Relaxed structures from a DFT study of B on In's site at the inversion domain boundary of the type IDB* on (10-10) in InN (P63mc)

They can include metastable forms and reference structures, such as a clean host or a free molecule. Learned potentials proposed many of the starting structures, and made any amorphous part.

A guest at one site (BIn143N144), relaxed in r2SCAN:
288
Lattice="10.6427 0 0 0 11.4441 0 0 0 36.9844" pbc="T T T"
In 0.002 0.015 1.035
N 0.002 3.568 0.997
N 3.538 3.564 1.01
N 7.108 3.564 1.01
In 0.002 5.74 0.995
In 3.543 5.739 1.002
In 7.103 5.739 1.002
N 0.002 9.289 1.004
N 3.539 9.294 1.01
N 7.107 9.294 1.01
In 3.524 0.021 1.051
In 7.121 0.021 1.051
N 5.323 0.706 2.037
In 1.763 2.877 2.041
In 5.323 2.876 2.016
In 8.883 2.877 2.041
N 1.771 6.428 2.028
N 5.323 6.436 2.01
N 8.875 6.428 2.028
In 1.768 8.603 2.042
In 5.323 8.607 2.021
In 8.878 8.603 2.042
N 1.745 0.702 2.12
N 8.901 0.702 2.12
In 5.323 0.021 4.089
N 1.731 3.56 4.094
N 5.323 3.586 4.058
N 8.915 3.56 4.094
In 1.744 5.752 4.083
In 5.323 5.755 4.06
In 8.902 5.752 4.083
N 1.777 9.309 4.083
N 5.323 9.292 4.074
N 8.869 9.309 4.083
In 1.725 0.024 4.2
In 8.921 0.024 4.2
N 3.549 0.739 5.083
N 7.097 0.739 5.083
In 3.546 2.9 5.064
In 7.1 2.9 5.064
N 3.542 6.425 5.074
N 7.104 6.425 5.074
N 0.002 6.54 5.091
In 3.546 8.593 5.086
In 7.1 8.593 5.086
In 0.002 2.776 5.15
In 0.002 8.722 5.152
N 0.002 0.565 5.521
B 0.002 0.002 7.114
In 3.453 0.04 7.115
In 7.193 0.04 7.115
N 3.511 3.57 7.128
N 7.135 3.57 7.128
N 0.002 3.662 7.105
In 0.002 5.795 7.119
In 3.517 5.757 7.137
In 7.129 5.757 7.137
N 3.547 9.331 7.124
N 7.099 9.331 7.124
N 0.002 9.779 7.121
N 1.386 0.554 7.886
N 9.26 0.554 7.886
In 1.706 2.794 8.024
In 8.94 2.794 8.024
N 5.323 0.692 8.056
In 5.323 2.907 8.079
N 5.323 6.415 8.086
N 1.755 6.565 8.06
N 8.891 6.565 8.06
In 5.323 8.636 8.105
In 1.711 8.795 8.095
In 8.935 8.795 8.095
In 1.697 0.57 10.121
In 8.948 0.57 10.121
In 5.323 0.666 10.221
N 1.77 2.776 10.178
N 8.876 2.776 10.179
N 5.323 2.873 10.236
In 1.767 6.437 10.214
In 5.323 6.366 10.246
In 8.878 6.437 10.214
N 1.762 8.636 10.252
N 5.323 8.573 10.262
N 8.884 8.636 10.252
In 0.002 3.508 11.17
In 3.518 3.518 11.184
In 7.128 3.518 11.184
N 0.001 5.688 11.204
N 3.523 5.693 11.214
N 7.123 5.693 11.214
In 3.552 9.271 11.233
In 7.094 9.27 11.233
N 3.513 11.435 11.164
N 7.133 11.435 11.164
In 0.002 9.259 11.286
N 0.002 11.408 11.261
In 3.53 0.682 13.238
In 7.115 0.682 13.238
N 0.001 2.864 13.25
In 0.001 0.696 13.284
N 3.54 2.849 13.252
N 7.105 2.849 13.252
In 0.001 6.375 13.273
In 3.544 6.396 13.271
In 7.102 6.396 13.271
N 0.001 8.544 13.317
N 3.546 8.568 13.284
N 7.1 8.568 13.284
In 1.775 3.534 14.291
In 5.323 3.53 14.271
In 8.87 3.534 14.291
N 1.777 5.705 14.304
N 5.323 5.705 14.288
N 8.869 5.705 14.304
In 1.777 9.255 14.317
In 5.323 9.261 14.299
In 8.868 9.255 14.317
N 1.777 11.43 14.296
N 5.323 11.438 14.254
N 8.869 11.43 14.296
In 1.778 0.677 16.35
In 5.322 0.677 16.322
In 8.867 0.677 16.35
N 1.774 2.849 16.346
N 8.871 2.849 16.346
N 5.322 2.85 16.331
In 5.322 6.398 16.343
In 1.775 6.399 16.355
In 8.87 6.399 16.355
N 1.777 8.571 16.367
N 5.322 8.572 16.351
N 8.868 8.571 16.367
In 0.001 3.538 17.378
In 3.552 3.537 17.371
In 7.093 3.537 17.371
N 0.001 5.71 17.384
N 3.552 5.711 17.379
N 7.093 5.71 17.379
In 0.001 9.261 17.389
In 3.553 9.262 17.386
In 7.092 9.262 17.386
N 0.001 11.435 17.379
N 3.556 11.435 17.372
N 7.089 11.435 17.372
In 0.001 0.68 19.433
In 3.552 0.68 19.427
In 7.093 0.68 19.427
N 0.001 2.853 19.432
N 3.55 2.853 19.426
N 7.095 2.853 19.426
In 0.001 6.401 19.436
In 3.55 6.401 19.432
In 7.095 6.401 19.432
N 0.001 8.575 19.441
N 3.55 8.574 19.438
N 7.095 8.574 19.438
In 1.776 3.542 20.459
In 5.322 3.542 20.459
In 8.868 3.542 20.459
N 1.776 5.715 20.465
N 5.322 5.715 20.465
N 8.868 5.715 20.465
In 1.776 9.265 20.465
In 5.322 9.265 20.467
In 8.869 9.265 20.465
N 1.777 11.438 20.462
N 5.322 11.438 20.464
N 8.867 11.438 20.462
In 1.776 0.682 22.517
In 5.322 0.683 22.519
In 8.869 0.682 22.517
N 1.775 2.856 22.514
N 5.322 2.856 22.514
N 8.869 2.856 22.514
In 1.775 6.404 22.519
In 5.322 6.404 22.519
In 8.869 6.404 22.519
N 1.775 8.578 22.519
N 5.322 8.578 22.52
N 8.869 8.578 22.519
In 0.001 3.549 23.538
In 3.549 3.55 23.539
In 7.096 3.55 23.539
N 0.001 5.719 23.548
N 3.549 5.719 23.549
N 7.096 5.719 23.549
In 0.001 9.272 23.542
In 3.548 9.272 23.543
In 7.096 9.272 23.543
N 0.001 11.442 23.548
N 3.549 11.442 23.549
N 7.096 11.442 23.549
In 0.001 0.684 25.61
In 3.549 0.684 25.61
In 7.096 0.684 25.61
N 0.001 2.851 25.593
N 3.549 2.851 25.593
N 7.096 2.851 25.593
In 0.001 6.406 25.609
In 3.549 6.406 25.609
In 7.096 6.406 25.609
N 0.001 8.574 25.596
N 3.549 8.574 25.597
N 7.096 8.574 25.597
N 1.775 0.013 26.612
N 5.322 0.013 26.612
N 8.87 0.013 26.612
In 1.775 3.525 26.601
In 5.322 3.525 26.602
In 8.87 3.525 26.601
N 1.775 5.733 26.607
N 5.322 5.733 26.608
N 8.87 5.733 26.607
In 1.775 9.248 26.605
In 5.322 9.248 26.605
In 8.87 9.248 26.605
In 1.776 0.032 28.778
In 5.322 0.032 28.778
In 8.869 0.032 28.778
N 1.776 3.545 28.767
N 5.322 3.545 28.766
N 8.869 3.544 28.767
In 1.776 5.754 28.772
In 5.322 5.754 28.772
In 8.869 5.754 28.772
N 1.776 9.268 28.769
N 5.322 9.268 28.769
N 8.869 9.268 28.769
N 0.001 0.706 29.785
N 3.55 0.705 29.79
N 7.095 0.705 29.79
In 0.001 2.873 29.765
In 3.549 2.873 29.767
In 7.095 2.873 29.767
N 0.001 6.428 29.778
N 3.549 6.428 29.78
N 7.096 6.428 29.78
In 0.001 8.596 29.767
In 3.549 8.596 29.769
In 7.096 8.596 29.769
In 0.001 0.007 31.841
In 3.551 0.008 31.847
In 7.094 0.008 31.847
N 0.001 3.559 31.825
N 3.551 3.559 31.828
N 7.094 3.559 31.828
In 0.001 5.729 31.832
In 3.55 5.729 31.834
In 7.095 5.729 31.834
N 0.001 9.282 31.827
N 3.55 9.282 31.829
N 7.095 9.282 31.829
N 1.775 0.7 32.868
N 5.323 0.699 32.883
N 8.871 0.7 32.868
In 1.775 2.874 32.854
In 5.323 2.873 32.862
In 8.87 2.874 32.854
N 1.775 6.424 32.853
N 5.323 6.424 32.859
N 8.87 6.424 32.853
In 1.775 8.597 32.855
In 5.323 8.599 32.863
In 8.87 8.597 32.855
In 1.774 0.014 34.923
In 5.323 0.016 34.944
In 8.872 0.014 34.923
N 1.775 3.563 34.906
N 5.323 3.561 34.917
N 8.871 3.563 34.906
In 1.775 5.736 34.905
In 5.323 5.736 34.913
In 8.87 5.736 34.905
N 1.775 9.286 34.908
N 5.323 9.288 34.917
N 8.871 9.286 34.908
In 0.001 2.875 35.935
In 3.544 2.874 35.942
In 7.102 2.874 35.942
N 0.001 6.428 35.929
N 3.547 6.428 35.935
N 7.099 6.428 35.935
In 0.001 8.6 35.938
In 3.546 8.602 35.943
In 7.1 8.602 35.943
N 0.001 0.701 35.962
N 3.539 0.701 35.972
N 7.107 0.701 35.972

A guest at one site (BIn143N144), relaxed in r2SCAN:
288
Lattice="10.6427 0 0 0 11.4441 0 0 0 36.9844" pbc="T T T"
N 0 3.538 0.942
N 3.523 3.519 1.05
N 7.119 3.519 1.05
In 0 5.705 0.978
In 3.536 5.696 1.018
In 7.106 5.696 1.018
N 0 9.217 0.983
N 3.537 9.228 0.995
N 7.105 9.228 0.995
In 0 11.387 0.957
In 3.548 11.402 0.981
In 7.094 11.402 0.981
N 1.767 0.662 1.964
N 5.321 0.652 2
N 8.875 0.662 1.964
In 1.716 2.819 2.011
In 5.321 2.821 2.045
In 8.926 2.819 2.011
N 5.321 6.378 2.017
In 1.766 8.543 2.035
In 5.321 8.548 2.012
In 8.876 8.543 2.035
N 1.757 6.353 2.061
N 8.885 6.353 2.061
In 1.744 0.079 4.035
In 8.898 0.079 4.035
N 1.752 9.344 4.049
N 8.89 9.344 4.049
N 5.321 3.506 4.099
In 1.667 5.592 4.103
In 8.975 5.592 4.103
In 5.321 5.686 4.07
N 5.321 9.243 4.059
In 5.321 11.426 4.056
N 1.346 3.341 4.156
N 9.296 3.341 4.156
B 0 2.668 4.546
N 0 1.166 4.889
N 3.538 0.696 5.044
N 7.104 0.696 5.044
N 3.492 6.358 5.025
N 7.15 6.358 5.025
In 3.515 8.559 5.044
In 7.127 8.559 5.044
In 3.43 2.843 5.082
In 7.212 2.843 5.082
N 0 6.459 5.111
In 0 8.602 5.073
In 0 0.246 7.011
N 0 9.482 7.048
In 3.547 0.026 7.11
In 7.095 0.026 7.11
N 0 3.598 7.129
N 3.531 3.604 7.088
N 7.112 3.604 7.088
In 3.527 5.769 7.122
In 7.115 5.769 7.122
N 3.548 9.305 7.077
N 7.094 9.305 7.077
In 0 5.702 7.154
N 1.78 0.738 8.073
N 5.321 0.719 8.085
N 8.862 0.738 8.073
In 5.321 2.929 8.066
In 1.738 2.957 8.094
In 8.904 2.957 8.094
N 5.321 6.431 8.085
N 1.767 6.507 8.088
N 8.875 6.507 8.088
In 5.321 8.637 8.086
In 1.742 8.711 8.082
In 8.9 8.711 8.082
In 1.77 0.705 10.244
In 8.872 0.705 10.244
N 5.321 2.924 10.232
In 1.772 6.452 10.246
In 8.87 6.452 10.246
N 5.321 8.629 10.246
N 1.767 8.66 10.245
N 8.874 8.66 10.245
In 5.321 0.717 10.251
N 1.781 2.9 10.269
N 8.861 2.9 10.269
In 5.321 6.422 10.255
N 3.548 0.032 11.247
N 7.094 0.032 11.247
In 0 3.589 11.233
In 3.547 3.587 11.242
In 7.095 3.587 11.242
N 0 5.76 11.248
In 3.549 9.312 11.238
In 7.093 9.312 11.238
N 0 0.037 11.256
N 3.542 5.756 11.252
N 7.1 5.756 11.252
In 0 9.32 11.254
In 0 0.738 13.305
In 3.547 0.731 13.301
In 7.095 0.731 13.301
N 0 2.905 13.3
N 3.552 2.898 13.302
N 7.09 2.898 13.302
In 0 6.448 13.303
In 3.546 6.451 13.305
In 7.096 6.451 13.305
N 0 8.617 13.305
N 3.547 8.62 13.296
N 7.095 8.62 13.296
N 1.773 0.034 14.323
N 5.321 0.032 14.322
N 8.869 0.034 14.323
In 1.775 3.583 14.322
In 5.321 3.583 14.328
In 8.867 3.583 14.322
N 1.774 5.755 14.326
N 5.321 5.756 14.325
N 8.868 5.755 14.326
In 1.774 9.305 14.324
In 5.321 9.304 14.322
In 8.868 9.305 14.324
In 1.774 0.718 16.375
In 5.321 0.717 16.374
In 8.868 0.718 16.375
N 1.774 2.889 16.376
N 5.321 2.888 16.379
N 8.868 2.889 16.376
In 1.773 6.439 16.377
In 5.321 6.44 16.377
In 8.869 6.439 16.377
N 1.774 8.611 16.376
N 5.321 8.611 16.374
N 8.868 8.611 16.376
N 0 0.025 17.402
N 3.547 0.025 17.402
N 7.095 0.025 17.402
In 0 3.574 17.401
In 3.547 3.575 17.403
In 7.095 3.575 17.403
N 0 5.747 17.403
N 3.547 5.747 17.403
N 7.095 5.747 17.403
In 0 9.297 17.401
In 3.548 9.297 17.402
In 7.094 9.297 17.402
In 0 0.708 19.452
In 3.547 0.708 19.453
In 7.095 0.708 19.453
N 0 2.88 19.452
N 3.547 2.879 19.454
N 7.095 2.879 19.454
In 0 6.429 19.454
In 3.547 6.43 19.454
In 7.095 6.43 19.454
N 0 8.601 19.452
N 3.547 8.601 19.452
N 7.095 8.601 19.452
N 1.773 0.016 20.48
N 5.321 0.016 20.48
N 8.869 0.016 20.48
In 1.773 3.566 20.479
In 5.321 3.566 20.479
In 8.869 3.566 20.479
N 1.773 5.738 20.482
N 5.321 5.738 20.482
N 8.869 5.738 20.482
In 1.773 9.288 20.478
In 5.321 9.288 20.478
In 8.869 9.288 20.478
In 1.773 0.697 22.532
In 5.321 0.697 22.532
In 8.869 0.697 22.532
N 1.773 2.87 22.531
N 5.321 2.87 22.531
N 8.869 2.87 22.531
In 1.773 6.419 22.534
In 5.321 6.419 22.534
In 8.869 6.419 22.534
N 1.773 8.592 22.529
N 5.321 8.592 22.529
N 8.869 8.592 22.529
In 3.547 3.561 23.55
In 7.095 3.561 23.55
In 0 9.283 23.549
In 3.547 9.283 23.548
In 7.095 9.283 23.548
N 0 0.007 23.559
N 3.547 0.007 23.558
N 7.095 0.007 23.558
In 0 3.561 23.551
N 0 5.729 23.561
N 3.547 5.729 23.559
N 7.095 5.729 23.559
In 0 0.687 25.618
In 3.547 0.687 25.616
In 7.095 0.687 25.616
N 0 2.853 25.604
N 3.547 2.853 25.602
N 7.095 2.853 25.602
In 0 6.408 25.62
In 3.547 6.408 25.618
In 7.095 6.408 25.618
N 0 8.574 25.601
N 3.547 8.574 25.6
N 7.095 8.574 25.6
N 1.774 0.01 26.613
N 5.321 0.01 26.611
N 8.868 0.01 26.613
In 1.774 3.524 26.608
In 5.321 3.524 26.605
In 8.868 3.524 26.608
N 1.774 5.732 26.617
N 5.321 5.732 26.614
N 8.868 5.732 26.617
In 1.774 9.246 26.604
In 5.321 9.246 26.602
In 8.868 9.246 26.604
In 1.774 0.021 28.774
In 5.321 0.021 28.771
In 8.868 0.021 28.774
N 1.775 3.535 28.773
N 5.321 3.535 28.769
N 8.867 3.535 28.773
In 1.775 5.743 28.779
In 5.321 5.743 28.776
In 8.867 5.743 28.779
N 1.774 9.257 28.768
N 5.321 9.257 28.766
N 8.868 9.257 28.768
N 0 0.692 29.779
N 3.549 0.692 29.779
N 7.093 0.692 29.779
In 0 2.858 29.764
In 3.55 2.859 29.766
In 7.092 2.859 29.766
N 0 6.413 29.784
N 3.549 6.413 29.786
N 7.093 6.413 29.786
In 0 8.58 29.759
In 3.549 8.58 29.761
In 7.093 8.58 29.761
N 0 3.535 31.828
N 3.555 3.536 31.83
N 7.087 3.536 31.83
In 0 5.703 31.832
In 3.551 5.704 31.834
In 7.091 5.704 31.834
N 0 9.257 31.822
N 3.551 9.257 31.823
N 7.091 9.257 31.823
In 0 11.426 31.826
In 3.551 11.426 31.826
In 7.091 11.426 31.826
N 1.775 0.673 32.843
N 8.867 0.673 32.843
In 1.779 2.844 32.844
In 8.863 2.844 32.844
In 1.775 8.566 32.841
In 8.867 8.566 32.841
N 5.321 0.675 32.853
In 5.321 2.847 32.87
N 1.775 6.394 32.852
N 5.321 6.391 32.869
N 8.867 6.394 32.852
In 5.321 8.565 32.851
N 1.784 3.524 34.899
N 5.321 3.523 34.938
N 8.858 3.524 34.899
In 1.777 5.695 34.899
In 5.321 5.696 34.92
In 8.865 5.695 34.899
N 1.778 9.247 34.895
N 5.321 9.246 34.907
N 8.864 9.247 34.895
In 1.78 11.418 34.888
In 5.321 11.42 34.9
In 8.862 11.418 34.888
N 0 0.656 35.902
N 3.548 0.665 35.923
N 7.094 0.665 35.923
In 0 2.827 35.895
N 0 6.387 35.916
N 3.541 6.377 35.945
N 7.101 6.377 35.945
In 3.544 8.55 35.927
In 7.098 8.55 35.927
In 0 8.555 35.91
In 3.539 2.836 35.958
In 7.103 2.836 35.958

A guest at one site (BIn143N144), relaxed in r2SCAN:
288
Lattice="10.6427 0 0 0 11.4441 0 0 0 36.9844" pbc="T T T"
In 3.533 0.003 1.004
In 7.109 0.003 1.004
N 0 3.562 0.997
In 0 5.725 0.984
In 3.539 5.71 1.014
In 7.103 5.71 1.014
N 0 9.265 0.986
N 3.541 9.271 0.988
N 7.101 9.271 0.988
In 0 11.44 0.995
N 3.489 3.535 1.102
N 7.153 3.535 1.102
N 1.766 0.707 2.015
N 5.321 0.68 2.001
N 8.876 0.707 2.015
In 5.321 2.844 2.042
N 1.765 6.388 2.036
N 5.321 6.41 2.013
N 8.877 6.388 2.036
In 1.773 8.571 2.014
In 5.321 8.585 2.005
In 8.869 8.571 2.014
In 1.675 2.861 2.14
In 8.966 2.861 2.14
N 1.788 9.288 4.038
N 8.854 9.288 4.038
In 1.724 0.031 4.074
In 5.321 0.013 4.053
In 8.918 0.031 4.074
N 5.321 3.526 4.096
In 1.713 5.709 4.087
In 5.321 5.7 4.055
In 8.929 5.709 4.087
N 5.321 9.274 4.056
N 1.35 3.499 4.291
N 9.292 3.499 4.291
N 3.537 0.712 5.043
N 7.104 0.712 5.043
In 3.539 8.56 5.042
In 7.103 8.56 5.042
N 0 0.746 5.051
In 3.438 2.863 5.065
In 7.204 2.863 5.065
B 0 3.294 5.056
N 3.528 6.375 5.054
N 7.114 6.375 5.054
N 0 6.513 5.069
In 0 8.654 5.05
N 0 3.504 6.599
In 0 0.022 7.034
N 3.546 3.57 7.086
N 7.096 3.57 7.086
In 0 5.71 7.051
In 3.549 5.726 7.123
In 7.093 5.726 7.123
N 0 9.293 7.112
N 3.54 9.272 7.09
N 7.102 9.272 7.09
In 3.539 11.439 7.091
In 7.103 11.439 7.091
In 1.707 2.87 7.917
In 8.935 2.87 7.917
N 1.763 0.69 8.059
N 5.321 0.659 8.079
N 8.879 0.69 8.059
In 5.321 2.864 8.058
N 1.75 6.368 8.091
N 5.321 6.415 8.099
N 8.892 6.368 8.091
In 1.762 8.595 8.084
In 5.321 8.623 8.091
In 8.88 8.595 8.084
N 1.743 2.924 10.117
N 8.899 2.924 10.117
In 1.766 0.71 10.208
In 5.321 0.665 10.241
In 8.876 0.71 10.208
N 5.321 2.872 10.217
N 1.772 8.587 10.242
N 8.87 8.587 10.242
In 1.766 6.383 10.252
In 5.321 6.404 10.261
In 8.876 6.383 10.252
N 5.321 8.612 10.251
N 0 0.016 11.223
N 3.529 0.012 11.228
N 7.113 0.012 11.228
In 0 3.558 11.197
In 3.527 3.552 11.17
In 7.115 3.552 11.17
N 3.545 5.716 11.245
N 7.097 5.716 11.245
In 0 9.289 11.221
In 3.537 9.286 11.229
In 7.105 9.286 11.229
N 0 5.719 11.263
N 3.536 2.876 13.243
N 7.106 2.876 13.243
In 0 0.7 13.282
In 3.542 0.707 13.283
In 7.1 0.707 13.283
N 0 2.87 13.258
In 0 6.433 13.303
In 3.545 6.423 13.294
In 7.097 6.423 13.294
N 0 8.603 13.283
N 3.546 8.594 13.286
N 7.096 8.594 13.286
N 1.772 0.011 14.309
N 5.321 0.014 14.3
N 8.87 0.011 14.309
In 1.772 3.559 14.293
In 5.321 3.555 14.272
In 8.87 3.559 14.293
N 1.773 5.731 14.318
N 5.321 5.728 14.31
N 8.869 5.731 14.318
In 1.773 9.282 14.313
In 5.321 9.282 14.308
In 8.869 9.282 14.313
N 1.773 2.871 16.349
N 5.321 2.872 16.334
N 8.869 2.871 16.349
In 1.773 0.699 16.361
In 5.321 0.699 16.355
In 8.869 0.699 16.361
In 1.774 6.419 16.369
In 5.321 6.418 16.362
In 8.868 6.419 16.369
N 1.773 8.592 16.365
N 5.321 8.591 16.36
N 8.869 8.592 16.365
N 0 0.009 17.391
N 3.549 0.009 17.387
N 7.093 0.009 17.387
In 0 3.557 17.384
In 3.55 3.556 17.378
In 7.092 3.556 17.378
N 0 5.729 17.395
N 3.549 5.728 17.393
N 7.093 5.728 17.393
In 0 9.28 17.393
In 3.548 9.28 17.391
In 7.094 9.28 17.391
In 0 0.695 19.444
In 3.548 0.695 19.441
In 7.094 0.695 19.441
N 0 2.867 19.437
N 3.548 2.868 19.433
N 7.094 2.868 19.433
In 0 6.416 19.447
In 3.548 6.415 19.445
In 7.094 6.415 19.445
N 0 8.589 19.444
N 3.547 8.589 19.442
N 7.094 8.589 19.442
N 1.774 0.006 20.472
N 5.321 0.006 20.471
N 8.868 0.006 20.472
In 1.774 3.554 20.467
In 5.321 3.554 20.467
In 8.867 3.554 20.467
N 1.774 5.727 20.474
N 5.321 5.727 20.475
N 8.868 5.727 20.474
In 1.774 9.277 20.472
In 5.321 9.277 20.471
In 8.868 9.277 20.472
In 1.774 0.69 22.526
In 5.321 0.69 22.526
In 8.868 0.69 22.526
N 1.773 2.864 22.521
N 5.321 2.864 22.521
N 8.868 2.864 22.521
In 1.773 6.412 22.529
In 5.321 6.412 22.529
In 8.868 6.412 22.529
N 1.773 8.585 22.524
N 5.321 8.585 22.523
N 8.869 8.585 22.524
In 0 3.555 23.547
In 3.547 3.555 23.547
In 7.095 3.555 23.547
In 0 9.277 23.547
In 3.547 9.277 23.546
In 7.095 9.277 23.546
N 0 0.003 23.554
N 3.547 0.003 23.554
N 7.095 0.003 23.554
N 0 5.725 23.557
N 3.547 5.725 23.556
N 7.095 5.725 23.556
In 0 0.686 25.616
In 3.547 0.686 25.615
In 7.095 0.686 25.615
N 0 2.854 25.602
N 3.547 2.853 25.601
N 7.095 2.853 25.601
In 0 6.406 25.619
In 3.547 6.406 25.618
In 7.095 6.406 25.618
N 0 8.574 25.599
N 3.547 8.574 25.599
N 7.095 8.574 25.599
N 1.774 0.013 26.613
N 5.321 0.012 26.612
N 8.868 0.013 26.613
In 1.774 3.524 26.612
In 5.321 3.524 26.611
In 8.868 3.524 26.612
N 1.774 5.732 26.617
N 5.321 5.732 26.615
N 8.868 5.732 26.617
In 1.774 9.248 26.605
In 5.321 9.248 26.605
In 8.868 9.248 26.605
In 1.775 0.029 28.778
In 5.321 0.029 28.777
In 8.867 0.029 28.778
N 1.776 3.541 28.779
N 5.321 3.541 28.776
N 8.866 3.541 28.779
In 1.775 5.749 28.781
In 5.321 5.749 28.779
In 8.867 5.749 28.781
N 1.774 9.264 28.769
N 5.321 9.264 28.768
N 8.867 9.264 28.769
N 0 0.702 29.782
N 3.548 0.702 29.786
N 7.093 0.702 29.786
In 0 2.868 29.776
In 3.551 2.868 29.782
In 7.091 2.868 29.782
N 0 6.422 29.785
N 3.549 6.422 29.788
N 7.093 6.422 29.788
In 0 8.59 29.764
In 3.548 8.59 29.766
In 7.094 8.59 29.766
In 0 -0.001 31.835
In 3.551 0 31.839
In 7.091 0 31.839
N 0 3.549 31.84
N 3.556 3.549 31.848
N 7.086 3.549 31.848
In 0 5.718 31.837
In 3.55 5.718 31.841
In 7.091 5.718 31.841
N 0 9.273 31.823
N 3.55 9.273 31.825
N 7.092 9.273 31.825
In 1.774 8.585 32.847
In 8.868 8.585 32.847
N 1.774 0.691 32.855
N 5.321 0.693 32.867
N 8.868 0.691 32.855
In 1.776 2.863 32.868
In 5.321 2.865 32.9
In 8.865 2.863 32.868
N 1.774 6.412 32.857
N 5.321 6.408 32.872
N 8.868 6.412 32.857
In 5.321 8.584 32.856
In 1.776 -0.001 34.905
In 5.321 0.005 34.92
In 8.866 -0.001 34.905
N 1.776 3.548 34.924
N 8.866 3.548 34.924
In 1.774 5.719 34.907
In 5.321 5.714 34.926
In 8.867 5.719 34.907
N 1.777 9.271 34.898
N 5.321 9.273 34.906
N 8.865 9.271 34.898
N 5.321 3.54 34.977
N 0 0.683 35.928
N 3.543 0.693 35.938
N 7.099 0.693 35.938
In 0 2.852 35.944
N 0 6.416 35.925
N 3.543 6.402 35.946
N 7.099 6.402 35.946
In 0 8.587 35.919
In 3.547 8.578 35.928
In 7.095 8.578 35.928
In 3.525 2.861 35.998
In 7.117 2.861 35.998
